Computed properties of Na2SnI4 (Cmmm)

This crystal was derived from Na2SnBr4 (Cmmm; itself a constructed crystal) by replacing Br by I.

How was it computed?
Structure relaxed by PBEsol in the program GPAW. Also run on that structure: the hybrid HSE06 (VASP). Relaxed separately: the machine-learned potential PET-OMat-S and r2SCAN (GPAW).

Computing times, on virtual CPUs of a shared Intel Xeon server
Method | k-points | One run
PBEsol (GPAW) | 4×4×6 | 2.3 min on 2 CPUs
r2SCAN (GPAW) | 4×4×6 | 5.7 min on 8 CPUs
r2SCAN (VASP) | 4×4×6 | not given
SCAN+rVV10 (VASP) | 4×4×6 | not given
DD-RSH-CAM (VASP) | 2×2×4 | not given
HSE06 (VASP) | 3×3×4 | not given
PET-OMat-S | n/a | under 1 s on 1 CPU
One run is the wall time to compute the 7-atom cell from scratch, at fixed geometry with those k-points, plus any analysis of its bands, orbitals and charges, which differs between methods. One run of DD-RSH-CAM (VASP) leaves out the run for its permittivity. Semilocal runs correct the energies, forces and stresses of HSE06 (VASP) for a coarse k-mesh, and a single run's time leaves them out.

Spin-orbit coupling is left out of the properties listed below, though the crystal holds I. The formation energy's elemental references include the I2 molecule. The HSE06 k-mesh is coarse, which can put its gap about 0.05 eV off.

Where are the atoms?
Orthorhombic, Cmmm (No. 65), with a = 9.041 Å, b = 12.815 Å, c = 4.495 Å
Na 4e (1/4, 1/4, 0)
I 4g (0.253, 0, 0), 4j (0, 0.2529, 1/2)
Sn 2c (0, 1/2, 1/2)

Na has 6 I at 3.19 to 3.20 Å; Sn has 6 I at 3.17 Å.

What does the calculation predict?
Band gap (eV): PBEsol gives 2.27, HSE06 gives 3.01, r2SCAN gives 2.66
Formation energy (eV/atom): PBEsol gives −1.129, PET-OMat-S gives −1.077, r2SCAN gives −1.223
Volume per atom (Å³): PBEsol gives 37.20, PET-OMat-S gives 40.10, r2SCAN gives 38.61
Bulk modulus (GPa): PBEsol gives 11, PET-OMat-S gives 11
Harmonic-mean electron mass (m_e): PBEsol gives 0.430, HSE06 gives 0.435, r2SCAN gives 0.479
Shear modulus (GPa): PBEsol gives 7, PET-OMat-S gives 6
Debye temperature from elasticity (K): PBEsol gives 123, PET-OMat-S gives 122
Highest TO phonon at Γ (cm⁻¹): PBEsol gives 164, PET-OMat-S gives 153

In PBEsol the gap is indirect; the valence edge is mainly I p and Sn s; the conduction edge is mainly Sn p.

What is known of its stability?
At 0 K, PBEsol finds no imaginary vibration at the zone centre.